Relaxed surfaces of Na4Zn3S5 (Pnma)

Miller indices refer to the conventional cell with roughly a = 13.1 Å, b = 3.9 Å, c = 18.5 Å. A slab's termination, or an adsorbate's site, needn't be the most stable one. Unless it was free, the lattice is the bulk crystal's, which may come from another functional.

A (001) slab (16 Na, 20 S and 12 Zn atoms), relaxed in r2SCAN:
48
Lattice="3.8915 0 0 0 13.0929 0 0 0 33.2791" pbc="T T F"
Na 0.973 6.658 7.414
S 2.919 8.571 7.44
Zn 2.919 10.514 8.432
Na 0.973 3.354 9.027
S 2.919 5.219 8.981
S 0.973 11.609 9.156
Zn 2.919 7.552 9.502
Na 2.919 0.09 10.62
S 0.973 8.079 10.824
Na 0.973 5.309 11.119
Zn 0.973 10.386 11.234
S 0.973 2.07 11.538
S 2.919 11.028 12.449
Zn 2.919 2.739 12.748
Na 2.919 7.926 12.873
S 2.919 5.047 13.214
Na 0.973 12.919 13.565
Zn 0.973 5.478 14.483
S 2.919 1.579 14.818
S 0.973 7.846 15.016
Na 2.919 9.982 15.06
Zn 0.973 2.272 16.031
Na 2.919 6.396 16.419
S 0.973 4.502 16.59
S 0.973 11.048 16.689
Na 2.919 12.943 16.86
Zn 0.973 8.819 17.248
Na 2.919 3.435 18.22
S 0.973 1.3 18.263
S 2.919 8.126 18.461
Zn 0.973 12.025 18.796
Na 0.973 6.372 19.714
S 2.919 11.593 20.066
Na 2.919 1.379 20.406
Zn 2.919 9.286 20.531
S 2.919 4.482 20.83
S 0.973 8.617 21.742
Zn 0.973 3.84 22.045
Na 0.973 11.855 22.16
S 0.973 1.532 22.456
Na 2.919 6.637 22.659
Zn 2.919 1.006 23.778
S 0.973 5.062 24.123
Na 0.973 9.9 24.252
S 2.919 11.765 24.298
Zn 2.919 3.967 24.847
S 2.919 2.025 25.839
Na 0.973 0.111 25.865

A (015) slab (64 Na, 80 S and 48 Zn atoms), relaxed in r2SCAN:
192
Lattice="13.0929 0 0 0 26.9013 0 0 0 26.0173" pbc="T T F"
Na 8.731 5.473 7.02
Na 10.908 18.923 7.02
S 7.7 2.982 7.137
S 11.939 16.433 7.137
Zn 5.501 2.71 7.309
Zn 1.046 16.16 7.309
Na 7.543 0.344 7.502
Na 12.097 13.795 7.502
S 4.84 0.534 7.662
S 1.706 13.985 7.662
S 4.327 4.463 8.075
S 2.219 17.914 8.075
Zn 2.669 0.179 8.157
S 4.827 11.639 8.228
Zn 3.878 13.629 8.157
S 1.719 25.09 8.228
Zn 2.285 3.922 8.747
S 10.907 4.784 8.705
Zn 4.262 17.373 8.747
S 8.733 18.235 8.705
Na 3.77 6.973 8.819
Na 6.657 9.654 8.844
Na 2.776 20.424 8.819
Na 12.983 23.104 8.844
S 1.362 1.868 9.021
S 5.184 15.318 9.021
Na 9.655 2.391 9.097
S 7.976 7.199 9.08
Na 9.984 15.842 9.097
S 11.664 20.65 9.08
Zn 12.218 6.34 9.696
Na 6.886 12.961 9.737
Zn 7.422 19.79 9.696
Na 12.753 26.412 9.737
S 1.398 5.776 9.837
S 5.149 19.227 9.837
Na 6.393 3.218 9.877
Na 0.154 16.669 9.877
Zn 5.42 0.252 9.958
Zn 9.151 5.471 9.951
Zn 1.127 13.703 9.958
Zn 10.488 18.922 9.951
S 11.646 8.439 10.096
S 7.994 21.889 10.096
S 8.693 10.879 10.203
S 10.947 24.33 10.203
S 7.791 0.577 10.291
Zn 3.863 11.133 10.274
S 11.849 14.027 10.291
Zn 2.683 24.584 10.274
Na 12.734 3.551 10.447
Zn 9.316 8.659 10.44
Na 11.677 11.123 10.362
Na 6.905 17.002 10.447
Zn 10.323 22.109 10.44
Na 7.962 24.573 10.362
Na 1.363 8.657 10.522
Na 5.183 22.108 10.522
S 1.551 11.473 10.593
S 4.996 24.923 10.593
S 4.45 8.881 10.684
S 2.096 22.332 10.684
Zn 2.174 1.379 11.249
Zn 4.373 14.83 11.249
S 4.468 1.822 11.407
Na 6.45 6.84 11.355
S 2.078 15.272 11.407
Na 0.096 20.291 11.355
S 11.042 1.686 11.536
S 8.597 15.137 11.536
Na 3.349 4.315 11.561
S 8.114 4.305 11.641
Na 3.197 17.765 11.561
S 11.525 17.756 11.641
S 4.968 12.598 11.853
S 1.579 26.048 11.853
Zn 8.817 2.052 12
Na 9.687 12.635 12.005
Zn 10.822 15.502 12
Na 9.953 26.085 12.005
Na 6.832 10.267 12.211
Na 12.807 23.718 12.211
Na 6.296 0.137 12.701
S 11.58 5.408 12.683
S 8.661 7.974 12.734
Na 0.25 13.587 12.701
S 8.059 18.859 12.683
S 10.979 21.425 12.734
S 1.232 2.902 12.789
Zn 3.75 8.301 12.841
Zn 1.175 10.898 12.845
S 5.314 16.353 12.789
Zn 2.797 21.752 12.841
Zn 5.372 24.349 12.845
Na 11.822 8.224 12.86
Na 7.817 21.674 12.86
Zn 11.918 3.175 13.173
Na 1.271 5.85 13.157
Zn 9.343 5.772 13.177
S 11.861 11.171 13.228
Zn 7.721 16.626 13.173
Zn 10.296 19.223 13.177
Na 5.276 19.301 13.157
S 7.778 24.622 13.228
Na 12.843 0.486 13.316
S 4.432 6.099 13.284
S 1.512 8.665 13.334
Na 6.796 13.937 13.316
S 2.114 19.55 13.284
S 5.034 22.116 13.334
Na 6.261 3.806 13.806
Na 0.285 17.257 13.806
Na 3.406 1.439 14.012
Zn 4.275 12.022 14.017
Na 3.14 14.889 14.012
Zn 2.271 25.472 14.017
S 8.125 1.476 14.165
S 11.514 14.927 14.165
S 4.979 9.768 14.377
S 1.568 23.219 14.377
Na 9.743 9.759 14.456
S 2.051 12.387 14.481
Na 9.896 23.21 14.456
S 4.496 25.838 14.481
S 8.625 12.252 14.61
S 11.015 25.702 14.61
Na 6.643 7.233 14.662
Na 12.997 20.684 14.662
Zn 10.919 12.694 14.768
Zn 8.72 26.145 14.768
S 8.643 5.192 15.334
S 10.997 18.643 15.334
S 11.542 2.601 15.424
S 8.097 16.051 15.424
Na 11.73 5.416 15.495
Na 7.91 18.867 15.495
Zn 3.776 5.415 15.578
Na 0.359 10.522 15.571
Zn 2.77 18.865 15.578
Na 6.188 23.973 15.571
S 1.244 0.046 15.726
Zn 9.23 2.94 15.743
Na 1.416 2.951 15.656
S 5.302 13.497 15.726
Na 5.131 16.401 15.656
Zn 10.41 16.391 15.743
S 4.4 3.194 15.814
S 2.146 16.645 15.814
S 1.447 5.635 15.922
S 5.099 19.085 15.922
Zn 11.966 0.371 16.059
Zn 3.942 8.603 16.067
Na 6.7 10.855 16.14
Zn 7.673 13.821 16.059
Zn 2.605 22.053 16.067
Na 12.939 24.306 16.14
S 11.695 8.297 16.18
S 7.944 21.748 16.18
Na 6.207 1.113 16.28
Zn 0.875 7.734 16.321
Na 0.339 14.563 16.28
Zn 5.671 21.185 16.321
S 5.117 6.875 16.937
Na 3.438 11.682 16.921
S 1.429 20.325 16.937
Na 3.109 25.133 16.921
S 11.731 12.206 16.996
S 7.909 25.657 16.996
Na 6.436 4.42 17.173
Na 9.322 7.1 17.199
Na 0.11 17.87 17.173
Na 10.317 20.551 17.199
S 2.186 9.289 17.312
Zn 10.808 10.151 17.27
S 4.36 22.74 17.312
Zn 8.831 23.602 17.27
S 8.266 2.434 17.789
S 11.374 15.885 17.789
Zn 9.215 0.444 17.86
S 8.766 9.61 17.942
Zn 10.424 13.895 17.86
S 10.874 23.061 17.942
S 11.387 0.088 18.355
S 8.252 13.539 18.355
Na 0.996 0.279 18.515
Na 5.55 13.729 18.515
Zn 7.592 11.364 18.708
Zn 12.047 24.814 18.708
S 5.392 11.091 18.881
S 1.154 24.542 18.881
Na 4.362 8.601 18.997
Na 2.185 22.051 18.997

A (011) slab (48 Na, 60 S and 36 Zn atoms), relaxed in r2SCAN:
144
Lattice="13.0929 0 0 0 18.9797 0 0 0 26.1488" pbc="T T F"
Na 9.072 6.964 6.835
Na 10.567 16.454 6.835
Na 1.196 7.53 7.398
Na 5.35 17.02 7.398
S 11.558 7.657 7.788
S 8.081 17.146 7.788
S 7.994 9.192 8.049
S 11.646 18.682 8.049
S 4.646 0.517 8.328
Na 4.649 9.4 8.288
S 1.901 10.007 8.328
Na 1.897 18.89 8.288
S 2.177 5.3 8.689
Zn 10.162 9.206 8.681
S 4.369 14.79 8.689
Zn 9.477 18.696 8.681
Na 6.71 2.358 8.761
Na 12.93 11.848 8.761
S 11.805 3.815 8.852
S 7.835 13.305 8.852
Zn 0.915 3.488 8.997
Zn 5.632 12.977 8.997
S 8.572 5.466 9.055
S 11.068 14.956 9.055
Zn 10.876 5.932 9.191
Zn 8.763 15.421 9.191
Zn 4.226 5.085 9.508
Zn 7.544 7.5 9.536
Zn 2.321 14.575 9.508
Zn 12.095 16.99 9.536
S 5.209 7.122 9.625
S 1.337 16.611 9.625
Na 0.02 8.712 10.029
Na 6.526 18.202 10.029
Zn 3.917 1.313 10.332
Na 11.778 1.382 10.29
Zn 2.63 10.803 10.332
Na 7.862 10.871 10.29
S 8.687 1.023 10.381
S 1.571 1.772 10.413
S 10.952 10.512 10.381
S 4.976 11.262 10.413
S 5.032 3.395 10.815
Na 9.726 3.606 10.794
S 1.514 12.885 10.815
Na 9.913 13.096 10.794
Na 0.154 5.008 11.061
Na 6.392 14.498 11.061
Na 6.825 5.383 11.225
Na 12.814 14.872 11.225
S 11.456 6.832 11.508
Na 3.072 6.875 11.507
S 8.184 16.322 11.508
Na 3.474 16.364 11.507
S 8.036 8.377 11.853
S 11.603 17.867 11.853
Zn 10.321 8.84 11.999
Na 5.254 8.851 11.996
Na 1.292 18.34 11.996
Zn 9.318 18.33 11.999
S 2.031 9.331 12.092
S 4.515 18.821 12.092
Na 6.712 1.728 12.524
Na 12.927 11.218 12.524
Zn 1.093 2.661 12.576
Zn 5.453 12.15 12.576
S 11.829 3.124 12.706
S 7.81 12.614 12.706
Zn 4.316 4.217 12.974
S 2.068 4.768 12.957
Zn 2.23 13.707 12.974
S 4.479 14.258 12.957
S 8.614 4.722 13.192
Zn 10.863 5.273 13.174
S 11.025 14.211 13.192
Zn 8.777 14.763 13.174
S 5.283 6.366 13.443
S 1.264 15.856 13.443
Zn 7.639 6.829 13.573
Na 0.166 7.762 13.625
Zn 12 16.319 13.573
Na 6.381 17.252 13.625
S 8.577 0.159 14.057
S 11.062 9.649 14.057
Zn 3.775 0.65 14.15
Na 11.801 0.639 14.153
Zn 2.772 10.14 14.15
Na 7.839 10.129 14.153
S 1.49 1.112 14.296
S 5.057 10.602 14.296
Na 9.619 2.615 14.642
S 4.909 2.658 14.641
S 1.637 12.148 14.641
Na 10.021 12.105 14.642
Na 0.279 4.107 14.924
Na 6.268 13.597 14.924
Na 6.701 4.482 15.088
Na 12.938 13.971 15.088
S 11.579 6.095 15.334
S 8.06 15.585 15.334
Na 3.18 5.884 15.355
Na 3.367 15.373 15.355
S 8.117 7.718 15.736
S 11.522 17.208 15.736
Zn 10.463 8.177 15.817
S 2.14 8.467 15.768
Zn 9.176 17.667 15.817
S 4.406 17.957 15.768
Na 5.231 8.108 15.859
Na 1.315 17.598 15.859
Na 6.567 0.778 16.119
Na 13.072 10.267 16.119
S 11.756 2.368 16.524
S 7.884 11.858 16.524
Zn 0.998 1.989 16.613
Zn 10.772 4.404 16.641
Zn 5.549 11.479 16.613
Zn 8.867 13.894 16.641
Zn 4.33 3.558 16.957
Zn 2.217 13.048 16.957
S 2.025 4.024 17.093
S 4.521 13.514 17.093
Zn 7.461 6.002 17.152
Zn 12.178 15.492 17.152
S 5.258 5.674 17.297
S 1.288 15.164 17.297
Na 0.163 7.132 17.388
Na 6.383 16.622 17.388
Zn 3.616 0.284 17.467
S 8.724 4.19 17.459
Zn 2.931 9.774 17.467
S 10.916 13.68 17.459
S 11.192 8.972 17.821
S 8.447 18.462 17.821
Na 11.196 0.09 17.861
Na 8.444 9.58 17.861
S 1.447 0.298 18.1
S 5.099 9.787 18.1
S 5.012 1.833 18.36
S 1.535 11.323 18.36
Na 7.743 1.96 18.75
Na 11.897 11.449 18.75
Na 2.526 2.526 19.314
Na 4.021 12.016 19.314

A (010) slab (48 Na, 60 S and 36 Zn atoms), relaxed in r2SCAN:
144
Lattice="13.0929 0 0 0 18.5765 0 0 0 24.5487" pbc="T T F"
S 2.085 4.586 7.142
S 8.631 4.702 7.142
Na 6.392 13.393 7.179
Na 12.939 14.472 7.179
S 11.794 2.997 7.425
S 5.248 6.292 7.425
S 5.194 10.634 7.378
S 1.595 12.372 7.387
S 8.141 15.492 7.387
S 11.741 17.23 7.378
Na 6.48 1.147 7.512
Na 13.026 8.142 7.512
S 10.878 9.809 7.504
Na 7.986 9.975 7.535
Na 10.076 12.35 7.462
Na 3.53 15.515 7.462
Na 1.44 17.89 7.535
S 4.332 18.056 7.504
Zn 0.93 2.79 7.7
Zn 7.477 6.499 7.7
Zn 4.192 4.311 7.772
Zn 10.738 4.977 7.772
Zn 2.987 10.668 7.847
Zn 9.534 17.196 7.847
Na 11.737 0.812 9.222
Na 5.19 8.476 9.222
Na 12.853 11.1 9.172
Na 6.306 16.764 9.172
S 8.628 0.245 9.26
Na 9.555 2.861 9.315
Na 3.009 6.427 9.315
S 2.082 9.044 9.26
Zn 5.561 11.753 9.349
S 7.932 12.22 9.274
Zn 2.314 13.4 9.325
S 4.616 13.915 9.275
S 11.162 13.95 9.275
Zn 8.86 14.465 9.325
S 1.386 15.644 9.274
Zn 12.107 16.112 9.349
Zn 3.792 0.648 9.374
S 1.485 1.275 9.374
S 4.927 2.78 9.355
Na 0.167 4.631 9.397
Na 6.714 4.657 9.397
S 11.474 6.508 9.355
S 8.031 8.014 9.374
Zn 10.338 8.64 9.374
Zn 1.018 2.539 11.295
S 11.757 3.003 11.29
Zn 4.247 4.077 11.299
S 8.564 4.634 11.285
S 2.017 4.655 11.285
Zn 10.794 5.212 11.299
S 5.211 6.285 11.29
Zn 7.565 6.749 11.295
Zn 2.745 10.13 11.284
Na 7.933 10.148 11.342
S 5.08 10.555 11.318
S 1.633 12.206 11.304
Na 10.034 12.332 11.265
Na 6.436 13.672 11.276
Na 12.982 14.192 11.276
Na 3.487 15.533 11.265
S 8.18 15.659 11.304
S 11.626 17.31 11.318
Na 1.387 17.717 11.342
Zn 9.292 17.735 11.284
Na 6.656 1.46 11.353
Na 0.11 7.828 11.353
S 10.991 9.699 11.397
S 4.445 18.166 11.397
S 8.648 0.41 13.152
Na 11.706 0.86 13.206
S 1.467 1.267 13.231
S 4.913 2.918 13.245
S 11.46 6.37 13.245
S 8.013 8.022 13.231
Na 5.16 8.429 13.206
S 2.102 8.878 13.152
Na 12.983 10.748 13.196
Zn 2.299 13.365 13.249
Zn 8.846 14.5 13.249
Na 6.437 17.116 13.196
Zn 3.801 0.842 13.265
Na 9.606 3.044 13.283
Na 0.111 4.384 13.273
Na 6.657 4.904 13.273
Na 3.059 6.244 13.283
Zn 10.348 8.447 13.265
Zn 5.528 11.827 13.254
S 7.882 12.291 13.259
S 4.529 13.943 13.264
S 11.076 13.922 13.264
S 1.336 15.574 13.259
Zn 12.075 16.038 13.254
Zn 0.986 2.465 15.2
Zn 4.233 4.111 15.224
Zn 10.779 5.177 15.224
Zn 7.532 6.824 15.2
Zn 2.755 9.936 15.174
S 5.062 10.563 15.174
S 1.619 12.069 15.194
Na 10.084 12.149 15.234
Na 6.379 13.919 15.152
Na 12.926 13.946 15.152
Na 3.538 15.715 15.234
S 8.166 15.796 15.194
S 11.608 17.302 15.174
Zn 9.301 17.928 15.174
S 11.707 2.932 15.274
S 1.931 4.626 15.274
S 8.477 4.662 15.274
S 5.16 6.356 15.274
S 11.011 9.533 15.289
Na 7.902 10.1 15.327
Na 1.356 17.764 15.327
S 4.465 18.332 15.289
Na 6.786 1.812 15.376
Na 0.24 7.476 15.376
Zn 3.559 1.38 16.702
Zn 10.105 7.908 16.702
Zn 5.616 12.078 16.849
Zn 2.355 13.6 16.777
Zn 8.901 14.265 16.777
Zn 12.163 15.787 16.849
S 8.761 0.52 17.044
Na 11.653 0.687 17.013
Na 5.107 8.601 17.013
S 2.215 8.768 17.044
Na 0.067 10.435 17.036
Na 6.613 17.43 17.036
Na 9.563 3.062 17.086
Na 3.017 6.226 17.086
S 7.845 12.285 17.124
S 1.299 15.58 17.124
S 1.352 1.346 17.171
S 4.952 3.084 17.161
S 11.498 6.204 17.161
S 7.898 7.942 17.171
Na 0.154 4.105 17.369
Na 6.701 5.184 17.369
S 4.462 13.875 17.407
S 11.008 13.99 17.407
